Relaxed structures from a DFT study of randomly placed Al atoms on Rh sites in RhAl (Pm-3m); 6.1 per 100 lattice sites, or 12% of the Rh sites

They can include metastable forms, forms that only their symmetry keeps from distorting, and reference structures, such as a clean host or a free molecule. Many lattices were held, and may come from another functional. Learned potentials proposed many of the starting structures, and made any amorphous part.

A periodic cell (119 Al and 93 Rh atoms), relaxed in PBEsol with the lattice free:
212
Lattice="-0.0032 -11.9702 5.9874 3.0027 -5.9821 -11.9704 14.9979 2.9934 2.9874" pbc="T T T"
Al 10.506 -4.483 -10.471
Al 4.579 -7.435 -10.434
Rh 2.978 -8.996 -9.04
Rh 6.015 -8.972 -8.96
Rh 2.964 -5.993 -8.972
Rh 9.037 -6.013 -8.978
Rh 11.995 -5.995 -8.981
Rh 6.016 -5.994 -8.886
Al 4.41 -7.547 -7.55
Al 4.425 -4.486 -7.558
Al 4.496 -10.456 -7.455
Al 7.512 -10.465 -7.453
Al 7.577 -7.528 -7.532
Al 10.523 -7.481 -7.476
Al 13.515 -7.476 -7.506
Al 7.578 -4.474 -7.53
Al 10.509 -4.484 -7.497
Al 4.518 -13.355 -7.447
Al 13.472 -4.549 -7.446
Al 16.463 -4.478 -7.406
Al 5.972 -15.029 -6.016
Rh 3.057 -14.942 -6.03
Rh 2.98 -11.937 -5.968
Rh 12.008 -11.941 -5.995
Rh 2.981 -8.974 -5.977
Rh 9.018 -8.967 -5.986
Rh 12.022 -8.965 -5.997
Rh 14.977 -8.98 -5.98
Rh 5.983 -8.85 -5.998
Al 5.959 -6.056 -6.019
Rh 3.034 -6.004 -5.99
Rh 9.001 -6.007 -6
Rh 12.021 -6.014 -5.988
Rh 14.993 -5.992 -5.972
Rh 3.082 -2.995 -5.977
Al 5.944 -2.978 -5.956
Rh 9.002 -2.998 -5.967
Rh 12.035 -3.015 -5.993
Rh 14.982 -2.972 -6.016
Rh 5.99 -11.946 -5.94
Rh 9.011 -11.939 -5.899
Al 10.554 -4.542 -4.563
Al 10.538 -1.486 -4.573
Al 7.488 -13.476 -4.489
Al 10.542 -13.524 -4.529
Al 4.467 -13.416 -4.451
Al 13.459 -13.391 -4.534
Al 4.488 -10.45 -4.48
Al 13.506 -10.475 -4.472
Al 7.452 -10.408 -4.548
Al 10.567 -10.407 -4.54
Al 10.5 -7.478 -4.478
Al 13.508 -7.475 -4.491
Al 16.501 -7.474 -4.499
Al 1.498 -4.495 -4.516
Al 7.538 -4.548 -4.525
Al 13.513 -4.479 -4.482
Al 16.477 -4.481 -4.483
Al 13.496 -1.488 -4.475
Al 16.487 -1.49 -4.478
Al 4.455 -16.517 -4.449
Al 7.539 -16.505 -4.425
Al 16.443 -10.422 -4.416
Al 4.413 -7.533 -4.427
Al 7.59 -7.515 -4.439
Al 4.408 -4.526 -4.413
Rh 6.033 -5.991 -3.079
Rh 6.068 -2.991 -3.104
Rh 5.987 -14.968 -3.001
Rh 12.081 -14.977 -3.004
Al 14.955 -14.97 -3.008
Rh 2.999 -14.941 -3.005
Rh 9.014 -14.93 -3.009
Rh 6.056 -11.967 -3.013
Rh 11.943 -11.961 -3.004
Rh 14.999 -12.016 -2.988
Rh 2.951 -11.946 -3.005
Al 9.052 -11.911 -3.004
Rh 6.02 -8.975 -3.021
Rh 9.024 -9.043 -2.984
Rh 12.017 -8.958 -2.999
Rh 14.982 -8.951 -2.985
Rh 12.012 -5.986 -3.001
Rh 15 -5.974 -2.996
Rh 9.033 -5.912 -2.982
Rh 2.994 -2.99 -2.976
Al 9.028 -3.027 -2.974
Rh 11.938 -2.999 -3.008
Rh 14.992 -2.981 -2.993
Rh 2.986 -8.986 -2.876
Rh 2.979 -5.988 -2.902
Al 4.451 -13.402 -1.554
Al 1.433 -10.494 -1.561
Al 4.571 -10.549 -1.559
Al 4.613 -7.463 -1.591
Al 1.433 -4.452 -1.602
Al 4.603 -4.397 -1.585
Al 7.515 -13.473 -1.519
Al 10.547 -13.537 -1.487
Al 13.459 -13.412 -1.466
Al 16.542 -13.421 -1.484
Al 13.507 -10.475 -1.519
Al 16.483 -10.469 -1.515
Al 10.567 -10.406 -1.458
Al 1.379 -7.474 -1.535
Al 7.503 -7.476 -1.503
Al 10.499 -7.478 -1.513
Al 13.501 -7.468 -1.504
Al 16.481 -7.462 -1.494
Al 7.438 -4.558 -1.455
Al 10.568 -4.545 -1.453
Al 13.491 -4.48 -1.518
Al 16.499 -4.476 -1.493
Al 1.522 -1.478 -1.513
Al 4.503 -1.516 -1.486
Al 13.484 -1.49 -1.537
Al 7.441 -10.412 -1.449
Al 7.412 -1.524 -1.441
Al 10.585 -1.513 -1.421
Rh 9.03 -11.952 -0.094
Al 3.022 -9.015 -0.054
Al 3.028 -5.879 -0.116
Rh 9.001 -3.02 -0.074
Rh 8.998 -0.017 -0.08
Rh 6 -12.039 -0.022
Rh 11.99 -11.96 -0.022
Rh 14.999 -11.964 -0.008
Rh 2.948 -11.919 -0.023
Rh 5.895 -8.956 0.047
Rh 9.003 -8.953 -0.01
Rh 14.966 -8.988 0.029
Rh 12.023 -8.941 -0.011
Rh 5.914 -5.968 0.013
Rh 9.016 -5.986 -0.011
Rh 12.007 -5.99 0.007
Rh 14.974 -5.981 -0.026
Rh 2.964 -3.087 0.004
Rh 6 -3.009 0.028
Rh 12.001 -3.023 0.009
Rh 14.962 -2.993 -0.034
Rh 3.009 0.037 0.014
Rh 5.989 -0.026 0.031
Rh 11.992 -0.017 0.019
Rh 14.976 -0.017 -0.031
Al 7.499 -10.483 1.378
Al 13.445 -10.526 1.449
Al 10.521 -10.408 1.443
Al 7.538 -7.429 1.433
Al 10.445 1.423 1.448
Al 13.519 1.487 1.425
Al 1.545 -13.528 1.526
Al 7.559 -13.396 1.466
Al 4.508 -10.566 1.52
Al 16.536 -10.516 1.46
Al 10.488 -7.492 1.513
Al 1.546 -7.409 1.479
Al 4.453 -7.425 1.541
Al 13.483 -7.425 1.485
Al 7.514 -4.498 1.489
Al 10.482 -4.49 1.493
Al 13.507 -4.494 1.517
Al 4.484 -1.51 1.493
Al 7.525 -1.509 1.483
Al 10.478 -1.504 1.496
Al 13.458 -1.528 1.464
Al 4.445 -13.396 1.558
Al 1.535 -10.494 1.565
Al 1.511 -4.512 1.607
Al 4.542 -4.449 1.574
Rh 2.984 -11.976 3.013
Rh 6.078 -11.961 2.99
Rh 11.899 -11.958 2.984
Rh 14.991 -11.908 2.966
Al 6.019 -8.957 2.996
Rh 8.917 -9.045 2.995
Rh 12.053 -8.978 2.965
Al 14.976 -9.014 3.025
Rh 3.017 -5.958 3.037
Rh 6.033 -6.031 3.003
Rh 9 -5.982 2.991
Rh 11.977 -5.986 2.989
Rh 15.025 -6.001 3.048
Rh 6.041 -3.004 2.999
Rh 8.999 -2.99 2.991
Rh 11.963 -2.996 2.97
Rh 15.011 -2.911 2.985
Rh 12.03 0.038 2.992
Rh 14.973 2.911 3.015
Al 9.025 -11.905 3.069
Rh 3.003 -8.972 3.066
Al 14.993 -0.005 3.052
Al 13.444 -4.431 4.412
Al 1.439 -10.582 4.479
Al 4.526 -10.574 4.47
Al 13.42 -10.532 4.519
Al 10.575 -10.379 4.538
Al 10.499 -7.484 4.473
Al 13.415 -7.476 4.5
Al 4.504 -7.39 4.537
Al 7.534 -7.435 4.549
Al 7.494 -4.493 4.487
Al 10.497 -4.494 4.487
Al 13.429 -1.55 4.521
Al 7.458 -10.453 4.611
Rh 14.969 -8.998 5.909
Rh 5.945 -8.971 5.971
Rh 9.022 -8.973 5.977
Rh 12.053 -5.956 5.999
Al 14.997 -5.899 5.973
Rh 14.969 -3.057 5.989
Rh 11.992 -8.949 6.063
Al 13.537 -7.483 7.493

A periodic cell (119 Al and 93 Rh atoms), relaxed in PBEsol with the lattice free:
212
Lattice="-3.0065 11.96 5.9738 3.003 -5.9809 11.9477 15.0191 2.9878 -0.0024" pbc="T T T"
Rh -0.005 0.037 0.024
Al 1.555 1.471 1.511
Al 4.496 1.497 1.474
Al 7.453 1.537 1.543
Al 10.575 1.519 1.535
Al 13.454 4.444 1.532
Al 7.511 4.491 1.495
Al 10.513 4.494 1.5
Rh -0.003 2.991 2.902
Rh 2.991 0.014 2.968
Rh 5.994 0.001 2.983
Rh 2.997 2.987 2.988
Rh 5.972 2.985 2.986
Rh 9 3.003 2.976
Rh 12.025 2.986 2.994
Rh 15.029 2.996 2.97
Rh 3.013 5.947 3.034
Rh -0.003 5.978 2.995
Rh 6.006 5.974 2.99
Rh 12.022 5.987 2.993
Rh 9.032 5.963 3.094
Al 4.421 -1.444 4.402
Al 10.46 1.531 4.436
Al 13.569 1.515 4.425
Al 7.46 4.423 4.442
Al 7.451 7.547 4.44
Al 1.487 -1.51 4.48
Al 1.494 1.517 4.466
Al 4.496 1.497 4.48
Al 7.518 1.481 4.487
Al 10.561 4.439 4.459
Al 1.492 4.462 4.481
Al 4.493 4.468 4.499
Al 13.532 4.497 4.469
Al -1.496 7.486 4.477
Al 1.488 7.475 4.483
Al 4.519 7.478 4.491
Al 10.556 7.517 4.462
Al 13.529 7.471 4.466
Al 7.552 10.425 4.453
Al 10.495 10.463 4.504
Rh 5.996 -0.128 5.925
Al 12.029 -0.058 5.917
Rh 2.986 0.019 5.942
Rh 12.018 2.952 5.936
Rh 15.005 2.985 5.937
Rh -0.014 5.992 5.948
Rh 6.041 5.988 5.925
Rh 9.083 0.01 5.98
Rh 15.002 0.002 6.029
Rh 0 2.994 5.958
Rh 5.996 2.964 5.955
Rh 9.005 3.031 6.023
Rh 2.99 5.981 5.97
Al 8.99 5.991 5.952
Rh 12.017 5.991 5.951
Rh 9.017 8.928 6.01
Rh 0.006 8.973 5.968
Rh 2.992 8.954 5.974
Rh 5.988 9.033 5.96
Rh 12.029 8.982 5.965
Rh 0 11.944 5.978
Rh 3.071 11.935 5.996
Al 5.974 11.976 5.965
Rh 8.983 11.971 5.965
Rh 12.039 11.966 5.953
Rh 2.999 2.99 6.061
Al 1.543 -1.455 7.427
Al 1.412 1.443 7.404
Al 4.585 1.417 7.402
Al 7.453 1.427 7.392
Al 10.559 1.482 7.444
Al 13.496 1.568 7.441
Al 1.445 4.542 7.411
Al 4.55 4.536 7.405
Al 10.598 4.5 7.445
Al 13.515 7.473 7.446
Al 10.551 10.507 7.413
Al 13.511 10.465 7.449
Al 10.479 -1.553 7.524
Al 4.385 -1.445 7.504
Al 7.623 -1.409 7.461
Al 7.432 4.485 7.45
Al 13.508 4.481 7.452
Al 1.509 7.477 7.466
Al 4.479 7.474 7.455
Al 7.428 7.496 7.453
Al 10.6 7.47 7.456
Al 4.449 10.405 7.514
Al -1.51 10.467 7.451
Al 1.505 10.462 7.456
Al 7.529 10.466 7.458
Al 10.511 13.433 7.462
Rh 6.022 -0.12 8.944
Rh 12.107 -0.033 8.916
Al 2.995 2.948 8.894
Rh 14.99 2.936 8.948
Rh 0.01 2.989 8.929
Rh 6.026 2.959 8.926
Al 9.003 2.967 8.943
Rh -0.027 5.989 8.92
Rh 6.008 5.986 8.915
Rh 9.009 6.007 8.916
Rh -0.031 8.983 8.937
Rh 6.018 8.979 8.939
Rh 6.011 11.991 8.876
Rh 12.031 11.963 8.931
Rh 2.914 -2.981 9.041
Rh 8.933 -2.971 9.01
Al 6.054 -2.912 9.044
Al 15.008 0.019 8.958
Rh 2.978 0.123 8.954
Rh 9.036 0.103 8.974
Rh 11.975 2.993 8.957
Rh 3.003 5.918 8.998
Rh 12.037 5.988 8.957
Al 9.046 8.948 8.998
Rh 2.965 8.973 9.034
Rh 11.998 8.967 8.954
Rh 9.035 11.901 9.019
Al 4.51 -4.577 10.445
Al 1.384 1.445 10.442
Al 4.603 1.433 10.436
Al 10.623 1.416 10.447
Al 1.406 4.48 10.395
Al 4.598 4.469 10.405
Al 10.564 4.558 10.436
Al 1.413 7.466 10.355
Al 4.568 7.473 10.364
Al 7.405 10.448 10.431
Al 4.579 10.529 10.382
Al 16.483 -1.589 10.456
Al 10.527 -1.479 10.463
Al 13.474 -1.545 10.51
Al 1.508 -1.385 10.483
Al 4.428 -1.391 10.486
Al 7.614 -1.405 10.549
Al 7.433 1.441 10.465
Al 13.461 1.544 10.513
Al 7.46 4.537 10.455
Al 13.511 4.485 10.452
Al 7.468 7.418 10.505
Al 10.556 7.414 10.503
Al 13.532 7.472 10.45
Al 10.648 10.462 10.451
Al 13.519 10.471 10.459
Al 2.973 -3.033 11.941
Rh 5.98 -2.989 11.854
Rh 15.042 0 11.908
Rh 0.069 5.977 11.938
Rh 12.04 8.946 11.945
Rh 0.058 8.979 11.932
Al 2.991 9.013 11.902
Rh 9.008 9.001 11.871
Rh 12.007 -3.056 11.964
Rh 9.022 -2.993 11.962
Rh 15.007 -3.001 11.963
Rh 6.013 -0.024 11.982
Rh 12.027 -0.011 11.979
Rh 2.992 0.125 11.984
Rh 9.046 0.087 11.985
Al 2.992 2.953 11.982
Rh 5.994 2.981 11.959
Al 9.053 2.986 11.986
Rh 11.941 3.007 11.972
Rh 14.991 2.991 11.967
Rh 9.013 5.92 11.959
Al 2.988 5.976 11.955
Rh 5.944 5.975 11.97
Rh 12.033 5.981 11.967
Rh 15.058 5.973 11.96
Rh 5.949 8.964 11.953
Al 7.512 -1.51 13.438
Al 13.516 1.477 13.443
Al 13.51 4.483 13.439
Al 7.522 7.481 13.431
Al 10.491 7.468 13.432
Al 13.523 7.47 13.439
Al 10.518 10.356 13.424
Al 13.563 10.433 13.388
Al 4.528 -1.468 13.463
Al 4.568 1.441 13.511
Al 7.464 1.449 13.493
Al 10.591 1.431 13.522
Al 1.426 1.453 13.515
Al 16.48 1.537 13.462
Al 1.412 4.478 13.538
Al 4.581 4.465 13.528
Al 7.464 4.537 13.478
Al 10.558 4.558 13.507
Al 1.408 7.513 13.521
Al 4.584 7.472 13.488
Rh 9.01 3.002 14.845
Rh 2.994 2.975 14.874
Rh 12.029 2.977 14.93
Rh 3.013 6.006 14.871
Rh 12.034 5.981 14.948
Rh 9.005 8.96 14.94
Rh 12.017 8.986 14.919
Rh 6.011 2.957 14.954
Rh 14.998 2.991 14.953
Rh -0.027 5.966 14.963
Rh 6.015 5.979 14.982
Rh 9.011 5.99 14.999
Rh 14.993 5.964 14.96
Al 7.477 4.429 16.388
Al 1.516 4.482 16.424
Al 4.492 4.476 16.432
Al 7.465 7.534 16.389
Al 10.559 7.512 16.386
Al 4.546 7.402 16.51
Al 13.515 7.47 16.452

A periodic cell (119 Al and 93 Rh atoms), relaxed in PBEsol with the lattice free:
212
Lattice="-0.0007 -5.9781 11.9883 -8.9763 8.981 6.0016 -11.966 -8.9779 -3.0018" pbc="T T T"
Al -13.344 -7.439 -1.551
Al -10.506 -7.442 -1.487
Rh -9.04 -2.982 -0.064
Rh -12.04 -8.964 0.032
Rh -14.94 -6.031 -0.014
Rh -11.99 -5.989 0.044
Rh -9.027 -6.024 0.001
Rh -5.993 -2.998 -0.043
Al -4.51 -4.587 1.43
Al -7.555 -4.544 1.409
Al -7.573 -1.528 1.407
Al -4.511 -1.499 1.448
Al -1.375 -1.449 1.4
Al -10.478 -7.498 1.5
Al -16.448 -4.491 1.497
Al -13.476 -4.478 1.51
Al -10.481 -4.469 1.511
Al -13.471 -1.483 1.51
Al -10.469 -1.486 1.523
Al -4.523 1.569 1.48
Al -13.409 -7.403 1.592
Rh -11.95 -8.959 3.023
Rh -8.99 -8.986 2.961
Rh -14.953 -5.96 3.036
Rh -9.002 -5.986 2.982
Rh -11.957 -5.944 3.027
Rh -6.038 -5.883 3.013
Al -6.053 -3.072 3.025
Rh -14.96 -2.995 2.997
Rh -11.969 -2.971 3.002
Rh -8.917 -3.002 2.998
Al -2.902 -3.022 2.961
Rh -17.93 -2.934 3.017
Al -17.967 -0.066 3.013
Rh -15.047 0.04 3.009
Rh -11.96 -0.017 3.009
Rh -8.862 -0.002 3.021
Al -6.077 0.038 3.013
Al -2.924 0.059 2.991
Rh -6.008 2.947 3.013
Rh -8.965 2.988 3.01
Al -7.53 -7.52 4.432
Al -13.48 -10.475 4.496
Al -10.473 -10.47 4.479
Al -13.473 -7.467 4.502
Al -10.471 -7.46 4.483
Al -16.451 -4.479 4.512
Al -13.463 -4.466 4.502
Al -10.481 -4.467 4.501
Al -7.615 -4.526 4.542
Al -4.414 -4.547 4.537
Al -13.469 -1.489 4.49
Al -10.461 -1.495 4.49
Al -13.41 1.423 4.541
Al -10.462 1.482 4.49
Al -10.476 4.485 4.497
Al -7.458 4.491 4.498
Al -19.511 -1.552 4.574
Al -16.399 -1.548 4.556
Al -7.565 -1.52 4.615
Al -4.495 -1.499 4.565
Al -1.406 -1.486 4.595
Al -16.498 1.477 4.572
Al -7.531 1.565 4.574
Al -4.482 1.597 4.572
Al -13.353 4.479 4.605
Rh -2.977 -2.981 5.934
Rh -17.973 -0.028 5.943
Rh -5.992 0.018 5.933
Rh -2.98 0.027 5.95
Rh -14.949 2.957 5.929
Rh -11.98 -12.025 5.951
Rh -14.96 -8.969 5.986
Rh -9.011 -8.974 5.986
Rh -11.971 -8.945 5.962
Rh -14.963 -5.983 6.003
Rh -11.997 -5.957 5.984
Rh -8.985 -5.995 5.999
Al -6.003 -5.993 6.026
Rh -5.998 -3.079 5.961
Rh -17.947 -2.993 6.006
Rh -14.936 -3.001 6.003
Rh -11.969 -2.981 5.996
Rh -9.014 -2.996 6.033
Rh -14.946 -0.006 6.005
Rh -11.947 -0.022 6.015
Rh -8.989 0.01 6.021
Rh -11.93 2.947 6.011
Rh -8.962 2.994 5.991
Rh -5.98 3.021 6.023
Rh -8.958 5.962 5.994
Rh -11.936 5.964 6.141
Al -10.519 -10.503 7.405
Al -13.393 -10.406 7.432
Al -10.539 -7.435 7.428
Al -10.388 4.413 7.44
Al -16.452 -7.49 7.484
Al -13.477 -7.493 7.497
Al -7.555 -7.503 7.461
Al -4.398 -7.424 7.524
Al -16.457 -4.495 7.482
Al -13.463 -4.486 7.493
Al -10.491 -4.493 7.501
Al -1.553 -4.454 7.464
Al -4.426 -4.438 7.544
Al -19.458 -1.498 7.487
Al -16.458 -1.484 7.475
Al -13.45 -1.497 7.5
Al -10.484 -1.497 7.512
Al -7.456 -1.492 7.484
Al -4.487 -1.5 7.476
Al -16.462 1.505 7.488
Al -13.461 1.502 7.508
Al -10.469 1.485 7.514
Al -7.461 1.508 7.485
Al -4.487 1.495 7.496
Al -7.459 4.515 7.501
Al -7.539 -4.463 7.552
Rh -6.008 -6.044 8.918
Rh -11.982 -11.916 8.964
Rh -8.877 -11.842 8.977
Rh -14.958 -9.057 8.992
Rh -11.89 -8.955 8.988
Al -9.053 -8.997 9.036
Al -5.935 -8.93 9.04
Rh -8.996 -6.072 8.985
Rh -17.934 -5.992 8.97
Rh -14.977 -6.009 8.973
Rh -11.989 -5.992 8.977
Rh -2.949 -5.97 9.027
Rh -20.923 -3.001 9.007
Rh -17.934 -2.974 8.964
Rh -14.98 -3.003 8.959
Rh -11.977 -3.01 9.044
Rh -8.965 -2.976 8.987
Rh -5.996 -2.982 8.989
Rh -14.984 0.01 8.952
Rh -8.941 0.029 8.972
Rh -5.988 0.019 8.972
Rh -8.926 3.01 8.974
Rh -5.978 2.998 8.991
Rh -11.923 3.056 8.975
Rh -9.06 5.961 9.019
Rh -2.996 -2.969 9.075
Rh -11.966 -0.001 9.056
Al -13.53 -4.543 10.42
Al -10.415 -4.545 10.397
Al -4.556 -4.54 10.449
Al -19.366 -4.435 10.432
Al -13.558 -1.496 10.411
Al -10.393 -1.479 10.385
Al -4.548 -1.436 10.423
Al -13.5 1.555 10.359
Al -10.377 1.582 10.422
Al -10.548 -10.534 10.548
Al -13.414 -10.424 10.535
Al -16.452 -7.478 10.481
Al -13.467 -7.489 10.478
Al -16.456 -4.491 10.481
Al -7.485 -4.475 10.487
Al -1.483 -4.486 10.505
Al -16.448 -1.482 10.48
Al -7.494 -1.486 10.507
Al -7.47 1.498 10.501
Al -7.471 4.489 10.494
Al -7.519 -10.488 10.606
Al -10.557 -7.41 10.556
Al -7.484 -7.376 10.569
Al -4.416 -7.391 10.593
Al -10.387 4.412 10.577
Rh -17.946 -2.975 11.949
Al -11.937 -3.048 11.937
Al -2.994 -2.914 11.95
Al -11.945 0.063 11.874
Rh -14.947 -8.97 11.98
Rh -11.98 -8.95 12.015
Rh -18.012 -5.986 11.998
Rh -14.955 -5.986 11.972
Rh -11.973 -5.893 11.997
Rh -9.012 -5.939 11.999
Rh -14.894 -3.003 11.997
Rh -9.108 -2.968 11.975
Rh -5.95 -2.959 11.968
Rh -9.045 0.014 11.98
Rh -5.975 -0.008 11.981
Rh -14.925 0.076 11.979
Rh -11.931 2.927 11.987
Rh -6.012 -5.941 12.081
Rh -2.973 -5.904 12.071
Rh -8.918 2.98 12.086
Al -16.409 -7.512 13.432
Al -16.483 -4.493 13.393
Al -7.554 -4.373 13.405
Al -16.453 -1.472 13.361
Al -13.42 -1.477 13.443
Al -7.429 1.427 13.447
Al -13.48 -4.572 13.51
Al -19.385 -4.35 13.523
Al -7.498 -1.492 13.472
Al -10.461 1.5 13.543
Al -10.433 -4.53 13.584
Al -10.457 -1.477 13.573
Al -4.531 -1.466 13.555
Rh -20.818 -5.966 14.917
Al -14.979 -2.993 15.01
Rh -12.014 -3.011 14.981
Rh -12.043 0.01 15.03
Rh -8.977 0.02 14.994
Rh -5.973 0.004 14.99
Al -8.888 3.03 15.001
Al -7.472 1.394 16.478
Al -10.509 1.47 16.543
